Relaxed surfaces of Ta7C6B2 (Immm)

Miller indices refer to the conventional cell with roughly a = 3.2 Å, b = 31.4 Å, c = 3.1 Å. A slab's termination, or an adsorbate's site, needn't be the most stable one. Unless it was free, the lattice is the bulk crystal's, which may come from another functional.

A (010) slab (2 B, 6 C and 7 Ta atoms), relaxed in r2SCAN with the first 6 atoms held:
15
Lattice="3.0962 0 0 0 3.1867 0 0 0 30.1627" pbc="T T F"
Ta 0 0 13.127
C 1.548 1.593 13.098
C 0 0 15.297
Ta 1.548 1.593 15.272
C 1.548 1.593 17.533
Ta 0 0 17.557
B 1.548 0 7.513
Ta 0 1.593 8.226
B 1.548 0 9.234
C 0 0 10.095
Ta 1.548 1.593 10.961
Ta 1.548 1.593 19.723
C 0 0 19.784
Ta 0 0 21.856
C 1.548 1.593 22.059
